Relaxed structures: Fm-3m LaSe(100) on I41md NbP(001)

5 cells of LaSe(100) on 8 of NbP(001), with [031] along [1-10]; the film is strained by −1.9% and −1.9% in the plane and +0.7% along its normal. The learned potential PET-MAD placed the film on the substrate, for up to three pairs of terminations. DFT then relaxed up to 6 Å on each side of the interface, with the rest of the substrate held and the rest of the film rigid, and the same atoms of each slab alone.

The interface (20 La, 40 Nb, 40 P and 20 Se atoms), relaxed in r2SCAN+rVV10:
120
Lattice="6.6686 6.6686 0 -6.6686 6.6686 0 0 0 38.4" pbc="T T F"
P -1.666 4.993 7.174
P 1.668 4.993 7.174
P -5.001 8.327 7.174
P -1.667 8.327 7.174
P 1.668 8.327 7.174
P 5.002 8.327 7.174
P -1.667 11.662 7.174
P 1.668 11.662 7.174
Nb 0.003 3.326 8.056
Nb -3.331 6.66 8.056
Nb 0.003 6.66 8.056
Nb 3.338 6.66 8.056
Nb -3.331 9.994 8.056
Nb 0.003 9.994 8.056
Nb 3.338 9.994 8.056
Nb 0.003 13.329 8.056
P 0.002 1.66 9.993
P -3.333 4.994 9.993
P 0.002 4.994 9.993
P 3.336 4.994 9.993
P -3.333 8.328 9.993
P 0.002 8.328 9.993
P 3.336 8.328 9.993
P 0.002 11.663 9.993
Nb -1.666 3.328 10.959
Nb 1.668 3.328 10.959
Nb -5 6.662 10.959
Nb -1.666 6.662 10.959
Nb 1.668 6.662 10.959
Nb 5.003 6.662 10.959
Nb -1.666 9.997 10.959
Nb 1.668 9.997 10.959
P 0 0 12.849
P -3.334 3.334 12.849
P 0 3.334 12.849
P 3.334 3.334 12.849
P -3.334 6.669 12.849
P 0 6.669 12.849
P 3.334 6.669 12.849
P 0 10.003 12.849
Nb -1.667 1.667 13.792
Nb 1.667 1.667 13.792
Nb -5.001 5.001 13.792
Nb -1.667 5.002 13.792
Nb 1.667 5.002 13.792
Nb 5.002 5.002 13.792
Nb -1.667 8.336 13.792
Nb 1.667 8.336 13.792
P -1.642 3.344 15.678
P 1.697 3.342 15.711
P -5.003 6.673 15.692
P -1.669 6.674 15.689
P 1.669 6.664 15.689
P 5.003 6.665 15.692
P -1.697 9.995 15.711
P 1.642 9.994 15.678
Nb 0.025 1.672 16.642
Nb -3.345 5.002 16.602
Nb 0.023 5.008 16.642
Nb -0.023 8.33 16.642
Nb 3.345 8.336 16.602
Nb -0.025 11.666 16.642
Nb 3.345 5.013 16.689
Nb -3.344 8.325 16.689
P -1.591 1.701 18.506
P -1.688 5.099 18.493
P 1.689 8.24 18.494
P 1.592 11.638 18.506
P 1.629 1.742 18.644
P 1.727 5.056 18.643
P -1.726 8.282 18.643
P -1.628 11.597 18.644
Nb -3.334 3.335 19.151
Nb 0.001 0.001 19.438
Nb -0.051 3.449 19.365
Nb -3.422 6.6 19.368
Nb 3.423 6.738 19.368
Nb 0.052 9.89 19.366
Nb 0 6.669 19.491
Nb 3.335 3.335 19.558
La -3.332 3.336 21.7
Se -0.661 4.73 21.79
Se -4.7 6.036 21.793
Se 4.703 7.305 21.792
Se 0.664 8.613 21.791
La 0.768 2.025 21.968
La 2.008 5.867 21.997
La -2.005 7.475 21.997
La -0.765 11.316 21.969
Se 3.335 3.336 22.188
Se -3.332 3.337 24.894
Se 0.65 2.003 25.029
La -0.66 4.676 24.95
La -4.666 6.01 24.967
Se 2.001 6.021 25.037
Se -1.997 7.322 25.037
La 4.67 7.333 24.967
La 0.664 8.667 24.951
Se -0.646 11.339 25.029
La 3.336 3.337 25.078
Se 3.337 3.338 28.024
Se -0.664 4.672 28.024
Se -4.665 6.005 28.024
Se 4.671 7.339 28.024
Se 0.669 8.673 28.024
La 0.669 2.005 28.071
La -3.333 3.338 28.071
La 2.002 6.006 28.071
La -1.999 7.34 28.071
La -0.665 11.341 28.071
La 3.336 3.343 30.939
La -0.665 4.677 30.939
La -4.666 6.011 30.939
La 4.67 7.344 30.939
La 0.668 8.678 30.939
Se 0.669 2.009 31.259
Se -3.332 3.343 31.259
Se 2.003 6.01 31.259
Se -1.998 7.344 31.259
Se -0.664 11.345 31.259

The strained slab of Fm-3m LaSe(100) alone (20 La and 20 Se atoms), relaxed in r2SCAN+rVV10:
40
Lattice="6.6686 6.6686 0 -6.6686 6.6686 0 0 0 23.04" pbc="T T F"
Se 3.34 3.34 6.717
Se -0.661 4.674 6.717
Se -4.662 6.008 6.717
Se 4.674 7.341 6.717
Se 0.672 8.675 6.717
La 0.673 2.006 7.075
La -3.329 3.34 7.075
La 2.006 6.008 7.075
La -1.995 7.341 7.075
La -0.661 11.342 7.075
La 3.34 3.338 9.873
La -0.661 4.672 9.873
La -4.663 6.006 9.873
La 4.674 7.34 9.873
La 0.672 8.673 9.873
Se 0.672 2.005 10.035
Se -3.329 3.339 10.035
Se 2.006 6.006 10.035
Se -1.995 7.34 10.035
Se -0.661 11.341 10.035
Se -0.66 4.67 13.011
Se -4.661 6.003 13.011
Se 4.675 7.337 13.011
Se 0.674 8.671 13.011
Se -3.327 10.004 13.011
La 0.673 2.003 13.058
La -3.328 3.336 13.058
La 2.007 6.004 13.058
La -1.994 7.338 13.058
La -0.661 11.339 13.058
La 3.34 3.341 15.926
La -0.661 4.675 15.926
La -4.662 6.008 15.926
La 4.674 7.342 15.926
La 0.673 8.676 15.926
Se 0.674 2.007 16.245
Se -3.327 3.341 16.245
Se 2.007 6.008 16.245
Se -1.994 7.342 16.245
Se -0.66 11.343 16.245
